Relaxed structures: amorphous SiO2/HfO2 with an oxide layer of 50% B and 50% Ge

Each slab has the added oxide between SiO2 below and HfO2 above. Learned potentials melted, quenched and relaxed it. DFT then relaxed only its middle, for up to 12 steps.

A slab (B4Ge4Hf24O110Si24), relaxed in r2SCAN:
166
Lattice="10.5 0 0 0 10.5 0 0 0 29" pbc="T T F"
O 6.88 1.986 5.325
O 9.453 3.037 5.315
O 0.9 5.006 5.419
O 8.8 5.603 5.54
O 7.811 8.13 5.56
O 8.746 0.333 5.698
O 3.539 5.602 5.716
O 6.226 5.941 5.819
Si 8.409 1.913 5.901
Si 9.922 4.499 5.935
O 1.839 7.519 5.929
O 4.389 0.881 5.978
O 4.967 3.49 6.024
Si 5.539 1.998 6.248
Si 2.026 5.938 6.182
Si 7.684 6.596 6.162
O 10.185 8.838 6.248
O 2.057 10.131 6.23
Si 4.941 5.082 6.335
Si 8.664 9.329 6.309
Si 1.22 8.806 6.672
Si 3.386 0.126 7.019
O 8.416 2.32 7.472
O 10.035 4.465 7.564
O 3.985 9.291 7.705
O 5.978 1.661 7.794
O 1.813 5.718 7.783
O 7.998 6.759 7.776
O 8.048 9.364 7.829
O 4.933 5.23 7.938
O 3.024 1.074 8.262
O 1.264 8.725 8.293
O 1.68 3.224 8.361
Si 0.859 4.606 8.478
O 5.887 7.891 8.487
Si 7.259 2.281 8.587
Si 7.469 8.053 8.628
Si 4.512 8.521 9.006
Si 2.799 2.381 9.148
O 6.76 3.712 9.164
Si 5.269 4.351 9.243
O 4.174 3.179 9.373
O 3.575 7.298 9.534
O 10.103 10.342 9.53
Si 0.741 9.193 9.731
O 7.867 1.402 9.782
O 0.483 4.921 10.021
O 7.795 8.179 10.201
O 4.82 9.444 10.311
Si 9.156 0.75 10.499
O 5.154 5.348 10.506
O 2.228 2.058 10.603
O 0.16 7.928 10.576
O 1.95 9.79 10.639
Si 3.941 6.371 10.828
O 10.101 1.884 11.145
O 2.668 5.518 11.297
Si 1.153 5.038 11.493
O 8.543 10.304 11.645
Si 1.089 2.103 11.742
Si 7.868 8.84 11.695
Si 4.837 8.938 11.866
O 4.413 7.375 11.994
Si 0.008 7.718 12.2
O 1.085 3.637 12.31
Si 2.08 9.918 12.268
O 6.387 9.005 12.356
O 0.367 6.116 12.457
O 8.93 7.939 12.542
O 1.51 0.879 12.734
O 3.665 9.767 12.653
O 1.114 8.73 12.843
O 8.62 4.681 13.643
B 7.477 4.689 14.186
O 8.925 1.621 14.272
B 7.632 1.318 14.697
O 6.344 4.832 14.726
Hf 10.316 5.321 14.802
O 10.344 7.275 14.838
O 7.288 10.491 14.915
O 6.777 2.311 14.961
O 0.42 2.684 14.996
B 9.857 1.863 15.232
O 3.613 3.103 15.286
O 1.611 4.849 15.371
B 10.063 8.392 15.594
O 0.438 9.438 15.7
Ge 1.948 3.18 15.965
Hf 5.39 3.338 16.018
O 5.616 8.549 16.172
O 8.909 8.433 16.336
Ge 6.314 10.178 16.323
O 9.255 4.966 16.363
O 9.641 1.326 16.503
O 5.172 0.957 16.689
O 4.877 5.484 16.712
O 2.079 1.536 16.841
Ge 5.642 7.032 17.074
Hf 0.744 10.487 17.335
O 1.851 3.861 17.738
O 7.242 6.769 17.685
O 2.625 9.819 17.655
O 7.126 3.353 17.756
O 7.415 10.289 17.779
O 4.424 3.223 17.865
O 2.218 6.976 18.012
Hf 3.723 1.167 18.247
Hf 8.377 5.069 18.169
Hf 8.721 1.908 18.286
Hf 3.388 5.185 18.267
Hf 8.663 8.314 18.289
O 4.604 7.253 18.483
Ge 3.335 8.497 18.592
O 0.037 8.928 18.585
O 9.644 3.608 18.834
O 0.005 1.274 18.896
O 9.573 6.561 18.914
O 4.611 9.785 18.947
Hf 1.029 3.102 19.492
O 5.199 1.594 19.641
Hf 5.877 3.525 19.61
Hf 0.932 7.024 19.564
Hf 6.363 10.393 19.674
O 2.486 1.777 19.798
O 4.508 4.892 19.804
O 7.71 1.493 19.947
O 1.809 5.122 19.885
O 7.431 4.824 19.955
O 7.611 8.795 19.953
O 2.379 8.431 20.058
O 1.056 3.316 21.665
O 6.306 3.321 21.673
O 1.054 6.819 21.665
O 6.306 6.821 21.672
O 1.057 10.321 21.669
O 6.308 10.323 21.672
O 3.587 3.322 21.86
O 8.835 3.323 21.866
O 3.586 6.82 21.865
O 8.836 6.824 21.872
O 3.587 10.319 21.863
O 8.837 10.325 21.867
Hf 2.472 1.57 22.146
Hf 2.474 5.069 22.147
Hf 2.474 8.57 22.148
Hf 7.721 1.573 22.156
Hf 7.724 5.073 22.157
Hf 7.724 8.574 22.155
Hf 5.057 3.32 23.256
Hf 10.311 3.32 23.253
Hf 5.06 6.819 23.257
Hf 10.313 6.821 23.256
Hf 5.059 10.32 23.256
Hf 10.311 10.323 23.255
O 1.109 1.571 23.625
O 6.357 1.57 23.632
O 1.109 5.069 23.622
O 6.358 5.072 23.631
O 1.109 8.566 23.624
O 6.357 8.57 23.628
O 3.914 1.573 23.672
O 9.166 1.574 23.68
O 3.914 5.07 23.677
O 9.168 5.071 23.683
O 3.915 8.571 23.678
O 9.167 8.577 23.682

A slab (B4Ge4Hf24O110Si24), relaxed in r2SCAN:
166
Lattice="10.5 0 0 0 10.5 0 0 0 29" pbc="T T F"
O 8.882 0.385 5.056
O 0.942 1.291 5.149
O 3.593 0.827 5.283
O 0.524 9.231 5.278
O 6.196 0.616 5.368
O 0.556 6.672 5.51
Si 10.387 0.167 5.636
O 7.774 2.646 5.849
O 2.601 3.229 5.791
Si 7.65 1.052 5.901
Si 2.325 1.642 5.892
O 9.667 4.363 6.007
O 2.803 8.039 6.015
Si 1.197 8.036 6.131
O 5.389 7.23 6.198
Si 4.857 0.524 6.266
O 7.023 5.058 6.271
Si 8.195 3.984 6.628
O 4.294 5.002 6.602
Si 0.125 5.529 6.576
Si 5.708 5.776 6.859
Si 4.173 8.086 6.875
Si 2.924 4.26 7.006
O 4.696 9.592 6.968
O 10.269 0.291 7.246
O 1.544 5.079 7.236
O 7.701 0.554 7.453
O 2.305 1.253 7.495
O 4.858 1.587 7.524
O 9.619 6.216 7.67
O 0.794 8.129 7.728
O 8.339 3.732 8.224
O 8.791 8.791 8.15
Si 8.999 10.402 8.156
Si 3.509 1.893 8.402
O 3.242 3.494 8.411
O 5.988 5.991 8.447
O 3.883 7.493 8.369
Si 9.894 7.629 8.407
Si 5.012 6.887 9.365
O 9.079 0.302 9.721
Si 8.009 4.162 9.764
O 10.384 7.191 9.896
O 3.498 1.605 9.995
O 6.158 7.835 10.02
O 7.983 5.779 10.17
O 6.651 3.416 10.325
O 9.271 3.455 10.464
O 4.164 6.127 10.491
Si 7.478 7.226 10.772
O 8.489 8.476 10.85
Si 9.066 9.967 11.125
O 0.762 4.947 11.224
Si 0.491 6.575 11.269
B 6.445 2.696 11.493
O 1.939 7.302 11.456
Si 3.764 1.73 11.623
Si 10.382 3.637 11.597
O 5.407 1.805 11.661
O 0.084 10.008 11.701
O 0.723 2.291 11.782
Si 3.44 6.825 11.767
O 2.813 0.488 12.142
O 8.037 0.117 12.189
O 4.457 8.024 12.243
O 6.999 6.919 12.293
Ge 1.098 0.717 12.5
O 7.329 2.852 12.524
O 9.98 6.77 12.518
O 3.377 2.906 12.74
O 3.42 5.728 12.932
O 9.483 3.958 12.965
Si 5.853 7.8 13.065
B 8.08 3.721 13.227
B 7.355 10.302 13.322
O 6.492 9.231 13.441
Hf 9.146 5.928 14.118
O 0.742 0.692 14.182
O 7.66 4.555 14.175
O 5.492 6.817 14.285
O 7.55 0.598 14.41
Si 3.458 3.141 14.374
Si 4.17 5.884 14.357
O 4.52 4.346 14.752
O 3.853 1.701 15.008
O 2.08 3.748 15.047
O 9.819 8.842 15.091
O 7.822 6.975 15.24
O 3.224 6.778 15.284
O 0.083 5.61 15.357
O 2.776 9.686 15.572
B 7.045 0.531 15.679
Ge 8.382 8.478 15.939
Hf 0.617 10.207 15.903
Ge 1.342 4.828 16.23
O 6.51 1.595 16.279
O 7.078 9.711 16.293
Ge 3.421 0.72 16.424
Hf 3.283 8.006 16.825
O 9.525 0.338 17.014
O 1.739 1.146 16.978
O 8.451 4.545 17.25
O 2.141 6.054 17.285
O 5.459 7.473 17.394
O 1.425 8.787 17.431
O 4.314 9.929 17.426
O 0.795 3.785 17.55
Hf 6.981 5.878 17.452
O 8.503 7.711 17.502
O 3.935 2.061 17.688
O 5.784 4.407 17.824
Hf 5.907 2.439 18.02
Hf 6.021 9.247 18.264
O 6.72 0.605 18.598
Hf 1.958 2.361 18.657
Hf 9.364 3.937 18.843
Hf 8.863 0.638 18.87
O 10.397 2.1 19.131
O 10.305 5.703 19.11
O 3.172 7.68 19.095
O 7.739 2.648 19.294
Hf 1.822 5.974 19.272
Hf 9.374 7.622 19.318
O 10.166 9.618 19.313
O 2.789 4.126 19.405
O 7.594 6.131 19.363
Hf 1.644 9.274 19.372
O 2.602 0.588 19.525
O 7.708 9.089 19.481
O 0.82 7.598 20.115
O 5.207 2.389 20.291
O 5.211 9.339 20.276
O 5.159 5.871 20.579
O 8.57 0.655 21.035
O 8.714 4.193 20.99
Hf 4.055 0.67 21.083
Hf 4.148 4.127 21.093
Hf 4.221 7.596 21.137
O 8.594 7.574 21.145
O 2.848 2.377 21.221
O 2.775 5.933 21.166
O 2.843 9.321 21.208
Hf 7.119 2.381 21.415
Hf 7.119 5.885 21.415
Hf 7.119 9.383 21.418
O 6.229 0.632 22.04
O 6.231 4.133 22.033
O 6.228 7.632 22.042
O 0.204 2.373 22.071
O 0.203 5.878 22.074
O 0.203 9.376 22.083
Hf 9.641 0.63 22.788
Hf 9.643 4.131 22.775
Hf 9.641 7.631 22.783
O 3.281 0.628 22.961
Hf 1.955 2.378 23.008
O 3.283 4.132 22.959
Hf 1.956 5.879 23.01
O 3.285 7.631 22.971
Hf 1.956 9.376 23.013
O 8.427 2.38 23.134
O 8.425 5.875 23.13
O 8.424 9.376 23.141
O 0.916 4.126 23.848
O 0.916 0.631 23.857
O 0.915 7.625 23.855

A slab (B4Ge4Hf24O110Si24), relaxed in r2SCAN:
166
Lattice="10.5 0 0 0 10.5 0 0 0 29" pbc="T T F"
O 8.595 2.858 5.228
O 0.786 3.398 5.404
O 10.207 0.818 5.492
O 5.875 2.416 5.549
O 2.65 5.409 5.567
O 3.262 2.797 5.703
Si 10.053 2.413 5.83
O 3.583 8.041 5.776
O 1.741 9.798 5.768
O 4.184 0.282 5.988
Si 7.246 3.088 6.129
Si 2.167 3.931 6.108
Si 4.482 1.883 6.234
O 9.866 8.601 6.186
O 5.073 6.066 6.34
Si 0.245 10.005 6.303
O 7.181 4.684 6.412
Si 3.532 6.531 6.38
O 7.477 7.368 6.378
Si 3.209 9.513 6.364
Si 6.567 6.095 6.915
Si 8.673 8.107 7.21
O 10.048 2.59 7.44
O 7.49 2.323 7.538
O 2.063 4.099 7.742
O 4.572 2.184 7.823
O 2.935 6.519 7.901
O 0.291 10.341 7.893
O 3.147 9.309 7.966
O 8.343 9.506 8.005
Si 8.811 2.454 8.46
O 6.499 6.269 8.536
O 8.938 7.068 8.48
Si 2.335 5.307 8.813
Si 9.527 10.202 8.902
Si 4.895 1.662 9.318
O 4.861 0.048 9.403
O 9.012 1.154 9.365
O 8.774 3.749 9.377
O 0.938 5.751 9.526
Si 7.697 6.759 9.505
Si 3.673 9.454 9.48
O 6.321 2.089 9.975
O 3.343 4.977 10.033
O 4.319 8.12 10.169
O 3.747 2.23 10.311
O 9.882 9.512 10.322
O 7.71 8.126 10.367
O 2.48 9.929 10.495
O 7.796 5.675 10.678
Si 8.576 4.289 10.874
Si 0.453 5.863 11.081
Si 9.079 8.426 11.201
O 10.099 7.192 11.348
O 10.034 4.591 11.495
Si 6.749 2.053 11.556
Si 3.212 5.212 11.645
O 7.692 3.349 11.808
Si 4.573 7.869 11.767
Si 3.825 2.309 11.935
O 1.773 5.861 11.999
O 7.57 0.786 12.075
O 4.31 6.305 12.112
Si 2.579 10.048 12.124
O 6.051 8.204 12.255
O 5.366 2.147 12.405
O 3.336 3.783 12.389
O 2.95 1.081 12.525
O 3.671 8.939 12.582
O 8.571 8.786 12.73
O 1.286 9.595 12.958
Si 7.127 8.303 13.421
O 10.216 0.566 13.846
Hf 8.291 0.595 13.912
B 0.585 10.061 14.035
O 7.183 6.923 14.216
O 6.843 9.597 14.386
O 7.923 2.366 14.55
B 8.425 3.454 15.188
O 0.786 9.472 15.284
O 3.864 0.283 15.387
O 9.778 3.539 15.38
O 4.628 2.551 15.596
O 7.578 4.448 15.6
B 4.837 1.178 15.71
Hf 6.476 5.98 15.812
O 4.699 4.973 15.862
O 8.683 10.141 15.922
O 6.078 0.814 16.169
O 3.235 7.423 16.162
B 4.499 3.662 16.338
O 1.625 4.848 16.315
Hf 2.974 9.328 16.405
Ge 6.956 9.8 16.391
O 6.344 8.099 16.522
Ge 0.12 4.143 16.778
Ge 10.186 9.534 16.836
Hf 2.965 5.83 17.326
O 9.712 7.966 17.372
O 4.051 3.682 17.643
O 1.408 9.934 17.562
O 9.614 5.204 17.775
O 4.32 9.585 17.845
O 6.622 5.933 17.869
O 0.325 2.934 18.012
O 7.04 9.878 18.231
O 9.695 0.053 18.348
O 1.492 6.878 18.463
Hf 6.045 7.923 18.56
O 4.224 6.98 18.732
O 7.782 3.14 18.785
Ge 6.969 4.651 19.116
Hf 9.758 6.746 19.082
O 2.708 1.392 19.433
Hf 1.079 0.115 19.46
O 7.955 7.905 19.485
Hf 9.65 3.569 19.554
O 2.834 4.991 19.607
Hf 3.826 3.3 19.655
Hf 8.506 9.775 19.727
Hf 4.222 10.459 19.669
O 8.309 5.357 19.948
O 5.467 4.647 20.016
Hf 2.704 7.066 20.011
O 2.56 9.158 19.986
O 5.194 1.687 20.139
O 10.374 8.832 20.124
O 10.478 1.674 20.237
O 0.221 5.222 20.216
O 5.462 8.904 20.223
O 4.025 3.446 21.799
O 9.274 3.447 21.796
O 4.027 6.946 21.802
O 9.277 6.939 21.799
O 4.029 10.442 21.801
O 9.279 10.448 21.795
O 1.302 3.442 22.002
O 6.552 3.442 21.989
O 1.304 6.936 22
O 6.554 6.943 21.99
O 1.304 10.441 21.997
O 6.556 10.442 21.988
Hf 0.19 1.691 22.283
Hf 5.438 1.691 22.28
Hf 0.188 5.189 22.289
Hf 5.438 5.192 22.279
Hf 0.191 8.689 22.282
Hf 5.438 8.692 22.283
Hf 2.776 3.44 23.388
Hf 8.022 3.441 23.38
Hf 2.776 6.938 23.389
Hf 8.023 6.941 23.381
Hf 2.775 10.439 23.387
Hf 8.025 10.442 23.378
O 9.317 8.695 23.749
O 1.627 1.69 23.813
O 4.069 1.691 23.753
O 6.875 1.692 23.806
O 9.317 1.694 23.752
O 1.629 5.189 23.82
O 4.072 5.192 23.756
O 6.876 5.192 23.805
O 9.317 5.191 23.76
O 1.627 8.688 23.812
O 4.069 8.694 23.758
O 6.877 8.692 23.807

A slab (B4Ge4Hf24O110Si24), relaxed in r2SCAN:
166
Lattice="10.5 0 0 0 10.5 0 0 0 29" pbc="T T F"
O 2.804 2.815 5.311
O 8.186 3.61 5.293
O 4.209 0.537 5.522
O 5.684 2.677 5.459
O 9.304 6.249 5.549
O 0.268 4.088 5.632
O 7.726 0.898 5.677
O 0.856 7.983 5.734
Si 4.201 2.12 5.884
Si 7.235 2.443 5.967
Si 9.264 4.665 5.966
O 3.549 8.567 6.042
O 8.827 8.846 5.976
O 6.186 9.282 5.955
Si 1.425 3.113 6.203
Si 9.853 7.605 6.285
Si 4.667 9.713 6.343
Si 7.643 9.903 6.368
O 0.707 1.694 6.597
Si 2.077 8.446 6.718
O 1.689 9.894 7.322
O 4.124 2.274 7.49
O 8.797 4.752 7.521
O 7.365 2.613 7.589
O 1.978 3.761 7.588
Si 0.971 0.713 7.88
O 10.065 7.369 7.912
O 4.688 10.034 7.932
O 2.145 7.383 7.95
O 7.71 10.076 7.979
Si 2.926 2.761 8.457
Si 7.881 3.848 8.507
O 10.11 0.345 8.642
O 1.993 1.491 8.887
Si 0.854 7.152 8.915
O 6.548 4.548 9.13
Si 8.665 10.407 9.232
Si 4.757 10.145 9.511
O 3.577 3.545 9.651
O 0.938 5.713 9.675
O 8.868 3.561 9.75
O 4.887 1.145 10.126
O 0.859 8.239 10.132
O 8.016 1.069 10.162
O 8.813 9.143 10.237
O 6.01 9.352 10.179
O 3.44 9.493 10.209
O 6.304 6.831 10.309
Si 6.259 5.255 10.565
Si 3.66 3.895 11.203
Si 6.053 8.115 11.229
Si 8.803 3.969 11.322
O 4.827 5 11.265
Si 1.023 5.328 11.27
O 2.173 4.277 11.646
O 7.436 4.797 11.58
O 10.077 4.83 11.729
Si 4.924 1.349 11.753
Si 7.965 1.3 11.774
Si 0.947 8.108 11.756
Si 3.561 9.284 11.826
Si 8.689 9.052 11.861
O 4.639 8.074 12.047
O 4.101 2.666 12.132
O 1.437 6.627 12.115
O 8.797 2.612 12.185
O 7.312 8.286 12.231
O 6.441 1.494 12.254
O 10.003 8.332 12.424
O 2.075 9.076 12.396
O 8.643 0.035 12.497
O 4.21 0.105 12.493
O 0.797 4.667 14.42
O 0.205 9.565 15.385
B 10.385 4.69 15.476
O 9.077 4.887 15.52
O 3.218 3.121 15.552
Ge 2.159 4.461 15.566
O 8.427 10.236 15.643
O 3.296 5.746 15.833
B 9.785 10.495 15.849
O 6.146 4.378 15.925
O 7.647 7.513 15.989
O 2.044 7.717 16.032
O 2.987 10.481 16.135
B 3.269 7.077 16.185
Ge 1.659 9.388 16.342
O 10.21 1.014 16.608
Hf 4.915 2.958 16.632
Hf 7.531 5.626 16.559
O 0.644 4.48 16.659
O 4.373 7.671 16.666
O 4.983 0.984 16.811
Ge 7.825 9.048 16.759
B 4.016 0.077 17.067
O 6.523 9.334 17.871
O 1.144 9.518 18.07
O 9.058 6.091 18.245
O 9.002 9.283 18.165
O 3.93 9.795 18.236
O 3.818 3.398 18.28
O 6.277 3.352 18.336
O 6.482 6.182 18.272
O 1.146 2.735 18.464
O 9.094 2.801 18.546
O 1.117 6.256 18.517
Hf 5.14 7.9 18.537
Hf 10.398 1.177 18.591
Hf 0.02 4.447 18.779
O 4.115 6.031 18.76
Hf 10.497 7.883 18.843
Ge 5.145 4.559 19.148
O 6.717 0.981 19.891
Hf 2.64 2.667 19.907
Hf 7.592 2.76 19.895
Hf 7.786 6.255 19.946
Hf 2.702 9.837 19.926
Hf 7.681 9.794 19.895
O 1.404 0.858 19.959
Hf 2.522 6.241 20.006
O 6.647 8.011 20.08
O 1.454 4.465 20.223
O 1.434 8.09 20.207
O 9.233 0.743 20.256
O 3.944 8.062 20.27
O 3.841 1.022 20.421
O 6.54 4.626 20.366
O 9.158 4.581 20.384
O 9.217 7.877 20.381
O 3.942 4.347 20.504
O 2.768 2.722 22.047
O 2.773 6.228 22.046
O 8.018 2.73 22.05
O 8.021 6.226 22.052
O 2.771 9.733 22.05
O 8.022 9.726 22.051
O 0.046 2.727 22.247
O 5.296 2.725 22.244
O 0.049 6.226 22.24
O 5.299 6.228 22.248
O 0.048 9.726 22.248
O 5.301 9.727 22.241
Hf 4.182 0.975 22.534
Hf 9.434 0.976 22.535
Hf 4.185 4.476 22.53
Hf 9.432 4.476 22.535
Hf 4.186 7.978 22.532
Hf 9.434 7.975 22.535
Hf 1.52 2.725 23.634
Hf 6.767 2.725 23.634
Hf 1.52 6.225 23.63
Hf 6.771 6.226 23.637
Hf 1.52 9.726 23.636
Hf 6.769 9.726 23.634
O 2.813 0.978 24.01
O 8.062 0.979 24.005
O 2.815 4.475 24
O 8.064 4.478 24.01
O 2.814 7.978 24.002
O 8.065 7.976 24.008
O 0.371 0.977 24.062
O 5.62 0.976 24.061
O 0.373 4.479 24.06
O 5.622 4.476 24.059
O 0.373 7.973 24.061
O 5.623 7.98 24.062

A slab (B4Ge4Hf24O110Si24), relaxed in r2SCAN:
166
Lattice="10.5 0 0 0 10.5 0 0 0 29" pbc="T T F"
O 7.322 1.73 5.331
O 6.641 9.567 5.411
O 9.236 10.458 5.44
O 7.77 4.581 5.649
O 7.495 7.1 5.597
O 0.609 8.67 5.556
O 1.306 0.767 5.799
Si 7.697 0.242 5.883
O 10.034 6.24 5.862
O 4.83 7.526 5.998
O 2.22 6.694 6.056
Si 6.352 8.117 6.143
Si 0.179 10.134 6.094
Si 7.357 3.101 6.237
Si 8.454 5.959 6.239
O 3.028 2.708 6.27
O 4.219 4.967 6.359
Si 0.727 7.261 6.357
Si 3.73 6.478 6.623
O 5.844 3.1 6.855
Si 1.938 1.7 6.971
Si 4.263 3.494 7.026
O 8.655 2.882 7.166
O 7.672 0.173 7.517
O 6.643 8.289 7.726
O 0.143 10.117 7.724
O 0.671 2.4 7.772
O 8.443 6.073 7.872
O 0.541 7.594 7.957
O 2.887 0.908 8.058
O 3.634 6.554 8.221
Si 9.725 2.888 8.353
Si 7.491 9.409 8.526
O 3.903 3.24 8.618
Si 0.024 8.908 8.805
O 10.012 4.357 8.988
O 4.447 8.74 8.997
O 8.925 8.885 9.116
Si 3.548 1.804 9.246
Si 8.909 5.501 9.316
O 4.906 1.02 9.585
Si 4.058 7.259 9.554
O 9.31 2.026 9.677
O 6.597 9.748 9.87
Si 4.973 9.952 9.936
O 1.094 9.253 9.979
O 7.512 5.051 10.086
O 5.187 6.375 10.285
O 9.623 6.52 10.363
O 2.599 1.999 10.508
O 2.841 7.412 10.6
Si 6.541 5.996 11.019
Si 2.348 8.905 10.987
O 3.756 9.802 11.073
Si 9.537 2.188 11.282
O 7.369 7.366 11.312
O 0.389 1.382 11.744
Si 8.921 7.079 11.726
O 9.81 3.723 11.784
O 8.165 1.668 11.972
Si 1.902 1.973 11.953
O 9.657 8.386 12.249
O 1.801 3.471 12.528
O 6.286 5.289 12.493
O 1.74 8.985 12.454
O 0.781 5.863 12.563
Si 0.436 4.299 12.83
O 8.728 5.966 12.933
O 2.773 1.136 13.013
O 5.548 1.83 13.222
Si 0.359 8.791 13.268
Ge 7.293 1.842 13.471
Si 7.485 5.16 13.585
B 1.396 6.52 13.611
Ge 4.18 1.051 13.989
O 7.678 3.568 13.979
O 2.631 6.181 13.997
O 10.465 10.085 14.062
O 0.693 7.531 14.251
O 0.036 4.073 14.378
O 4.269 9.895 14.403
O 7.744 0.576 14.528
O 5.99 8.257 14.739
B 4.727 8.723 14.931
O 7.492 5.693 15.175
O 4.83 4.666 15.326
Hf 9.454 0.304 15.555
O 3.836 1.87 15.559
O 1.118 1.221 15.737
O 9.225 2.309 15.828
Hf 3.358 5.894 15.769
O 3.819 8.045 15.75
Hf 0.667 3.193 16.095
Hf 7.283 7.622 16.125
O 8.87 8.87 16.118
O 6.548 2.611 16.216
Ge 4.899 3.165 16.204
O 2.108 4.515 16.227
Hf 8.081 3.835 16.252
Hf 2.28 0.736 17.258
O 5.793 7.633 17.388
O 9.887 4.072 17.462
O 8.711 6.848 17.52
O 9.698 0.175 17.634
O 1.63 9.429 17.643
O 4.179 10.44 17.699
O 4.472 3.444 17.837
O 3.03 6.565 17.831
Hf 4.019 8.353 17.874
Hf 10.199 8.529 17.907
O 1.444 2.335 18.089
O 7.262 4.449 18.119
O 0.768 6.942 18.299
B 1.832 6.136 18.497
O 7.031 9.888 18.61
Ge 8.25 5.773 18.793
O 1.804 5.005 19.222
Hf 8.623 0.376 19.274
O 6.937 1.81 19.336
Hf 0.347 3.617 19.31
Hf 5.434 0.196 19.369
Hf 5.725 3.402 19.38
O 7.113 6.791 19.639
O 9.514 9.039 19.693
O 4.486 8.858 19.794
O 4.425 1.91 19.91
O 9.667 2.022 19.891
O 9.461 5.154 19.85
O 5.116 5.492 19.935
B 5.974 6.493 20.248
O 0.463 0.114 21.526
O 5.712 0.115 21.516
O 0.462 3.612 21.523
O 5.71 3.617 21.516
O 0.464 7.118 21.522
O 5.711 7.114 21.514
O 3.184 0.118 21.709
O 8.437 0.115 21.716
O 3.181 3.615 21.708
O 8.436 3.616 21.715
O 3.185 7.116 21.715
O 8.434 7.118 21.71
Hf 4.301 1.867 21.995
Hf 9.553 1.866 22.008
Hf 4.298 5.365 21.997
Hf 9.549 5.368 22.001
Hf 4.301 8.867 21.995
Hf 9.553 8.866 22.006
Hf 1.719 0.115 23.107
Hf 6.965 0.114 23.102
Hf 1.714 3.614 23.105
Hf 6.962 3.615 23.102
Hf 1.714 7.115 23.106
Hf 6.962 7.115 23.101
O 0.42 1.867 23.483
O 2.864 1.866 23.524
O 5.668 1.868 23.469
O 8.109 1.865 23.528
O 0.417 5.37 23.474
O 2.859 5.362 23.526
O 5.664 5.366 23.473
O 8.107 5.368 23.525
O 0.423 8.864 23.481
O 2.865 8.869 23.525
O 5.669 8.867 23.47
O 8.111 8.863 23.529
